Relaxed structures: Pmn21 Cu2CdSiSe4(010) on Fd-3m Si(111)

1 cell of Cu2CdSiSe4(010) on 4 of Si(111), with [001] along [1-21]; the film is strained by +1.5% and −3.9% in the plane and +1.7% along its normal. The learned potential PET-MAD placed the film on the substrate, for up to three pairs of terminations. DFT then relaxed up to 6 Å on each side of the interface, with the rest of the substrate held and the rest of the film rigid, and the same atoms of each slab alone.

The interface (8 Cd, 16 Cu, 4 H, 32 Se and 72 Si atoms), relaxed in r2SCAN+rVV10:
132
Lattice="0 6.6516 0 -7.6806 0 0 0 0 67.2" pbc="T T F"
H -7.669 0.006 7.624
H -3.829 0.006 7.624
H -5.749 3.332 7.624
H -1.909 3.332 7.624
Si -7.672 0.004 9.118
Si -3.832 0.004 9.118
Si -5.752 3.33 9.118
Si -1.912 3.33 9.118
Si -5.753 1.111 9.874
Si -1.913 1.111 9.874
Si -7.673 4.437 9.874
Si -3.833 4.437 9.874
Si -5.751 1.112 12.223
Si -1.911 1.112 12.223
Si -7.671 4.438 12.223
Si -3.831 4.438 12.223
Si -7.671 2.22 13.003
Si -3.831 2.22 13.003
Si -5.751 5.546 13.003
Si -1.911 5.546 13.003
Si -3.84 2.217 15.35
Si 0 2.217 15.35
Si -5.76 5.543 15.35
Si -1.92 5.543 15.35
Si -3.84 0 16.134
Si 0 0 16.134
Si -5.76 3.326 16.134
Si -1.92 3.326 16.134
Si -3.84 0 18.485
Si 0 0 18.485
Si -5.76 3.326 18.485
Si -1.92 3.326 18.485
Si -5.76 1.109 19.269
Si -1.92 1.109 19.269
Si -3.84 4.434 19.269
Si 0 4.434 19.269
Si -5.76 1.109 21.621
Si -1.92 1.109 21.621
Si -3.84 4.434 21.621
Si 0 4.434 21.621
Si -3.84 2.217 22.405
Si 0 2.217 22.405
Si -5.76 5.543 22.405
Si -1.92 5.543 22.405
Si -3.84 2.217 24.756
Si 0 2.217 24.756
Si -5.76 5.543 24.756
Si -1.92 5.543 24.756
Si -3.84 0 25.54
Si 0 0 25.54
Si -5.76 3.326 25.54
Si -1.92 3.326 25.54
Si -7.651 0.001 27.904
Si -5.796 3.316 27.886
Si -1.948 3.318 27.885
Si -3.819 6.647 27.909
Si -5.724 1.119 28.721
Si -1.884 1.111 28.697
Si -3.883 4.412 28.651
Si -0.041 4.429 28.66
Si -3.925 4.522 30.988
Si -0.094 4.545 30.997
Si -1.862 1.048 31.075
Si -5.7 1.072 31.119
Si -7.618 2.304 31.681
Si -3.735 2.287 31.69
Si -5.853 5.523 31.922
Si -2.053 5.522 31.927
Se -7.222 2.808 34.081
Cu -2.672 5.094 34.088
Cu -6.515 5.247 34.063
Se -3.158 2.665 34.151
Si -1.258 1.731 35.215
Se -0.806 6.152 35.211
Cd -5.232 1.612 35.486
Se -4.696 5.692 35.534
Se -1.169 2.414 37.411
Cd -1.098 5.047 37.56
Si -4.909 5.095 37.738
Se -4.989 2.781 37.865
Cu -6.938 1.685 38.753
Cu -3.042 1.702 38.756
Se -6.699 5.95 38.909
Se -3.144 5.958 38.907
Se -6.987 2.633 40.999
Se -2.862 2.621 40.997
Cu -3.017 5.001 41.137
Cu -6.801 5.031 41.151
Se -1.077 6.133 41.989
Si -1.083 1.776 42.161
Cd -4.922 1.743 42.397
Se -4.904 5.743 42.428
Se -1.068 2.417 44.365
Cd -1.076 5.071 44.398
Si -4.92 5.104 44.633
Se -4.918 2.809 44.804
Cu -2.966 1.703 45.643
Cu -6.862 1.679 45.655
Se -6.699 5.95 45.797
Se -3.144 5.958 45.796
Se -6.987 2.633 47.887
Se -2.862 2.621 47.885
Cu -6.801 5.031 48.039
Cu -3.017 5.001 48.025
Se -1.077 6.133 48.877
Si -1.083 1.776 49.049
Cd -4.922 1.743 49.285
Se -4.904 5.743 49.317
Se -1.068 2.417 51.253
Cd -1.076 5.071 51.286
Si -4.92 5.104 51.522
Se -4.918 2.809 51.693
Cu -6.862 1.679 52.543
Cu -2.966 1.703 52.531
Se -6.699 5.95 52.685
Se -3.144 5.958 52.684
Se -6.987 2.633 54.776
Se -2.862 2.621 54.773
Cu -6.801 5.031 54.928
Cu -3.017 5.001 54.913
Se -1.079 6.136 55.713
Si -1.083 1.77 55.888
Se -4.907 5.723 56.214
Cd -4.927 1.751 56.268
Se -1.081 2.48 58.052
Cd -1.072 5.189 58.16
Si -4.917 5.11 58.443
Cu -6.809 1.403 58.746
Cu -3.034 1.401 58.739
Se -4.921 2.803 58.768
Se -6.69 5.91 59.617
Se -3.141 5.908 59.615

The strained slab of Pmn21 Cu2CdSiSe4(010) alone (8 Cd, 16 Cu, 32 Se and 8 Si atoms), relaxed in r2SCAN+rVV10:
64
Lattice="0 6.6516 0 -7.6806 0 0 0 0 40.32" pbc="T T F"
Se -6.973 2.58 7.386
Se -2.863 2.582 7.386
Cu -6.886 4.737 8.239
Cu -2.956 4.738 8.239
Se -1.08 6.131 8.249
Si -1.078 1.799 8.557
Cd -4.918 1.844 8.848
Se -4.921 5.798 8.935
Cd -1.081 5.084 10.743
Se -1.074 2.405 10.784
Si -4.919 5.087 11.108
Se -4.92 2.799 11.288
Cu -6.885 1.678 12.088
Cu -2.949 1.684 12.076
Se -6.698 5.944 12.23
Se -3.142 5.952 12.228
Se -6.986 2.628 14.32
Se -2.861 2.616 14.318
Cu -6.8 5.025 14.472
Cu -3.016 4.995 14.457
Se -1.076 6.127 15.309
Si -1.082 1.771 15.482
Cd -4.92 1.738 15.718
Se -4.903 5.737 15.749
Se -1.067 2.411 17.686
Cd -1.075 5.065 17.719
Si -4.919 5.098 17.954
Se -4.917 2.803 18.125
Cu -6.861 1.674 18.976
Cu -2.965 1.698 18.964
Se -6.698 5.944 19.118
Se -3.142 5.952 19.116
Se -6.986 2.628 21.208
Se -2.861 2.616 21.206
Cu -3.016 4.995 21.346
Cu -6.8 5.025 21.36
Se -1.076 6.127 22.198
Si -1.082 1.771 22.37
Cd -4.92 1.738 22.606
Se -4.903 5.737 22.638
Se -1.067 2.411 24.574
Cd -1.075 5.065 24.607
Si -4.919 5.098 24.842
Se -4.917 2.803 25.014
Cu -6.861 1.674 25.864
Cu -2.965 1.698 25.852
Se -6.698 5.944 26.006
Se -3.142 5.952 26.005
Se -6.986 2.628 28.096
Se -2.861 2.616 28.094
Cu -6.8 5.025 28.248
Cu -3.016 4.995 28.234
Se -1.077 6.13 29.034
Si -1.082 1.764 29.209
Se -4.906 5.718 29.535
Cd -4.926 1.745 29.589
Se -1.08 2.474 31.373
Cd -1.071 5.183 31.481
Si -4.916 5.104 31.764
Cu -6.808 1.397 32.067
Cu -3.033 1.395 32.06
Se -4.92 2.797 32.088
Se -6.689 5.905 32.938
Se -3.14 5.903 32.936
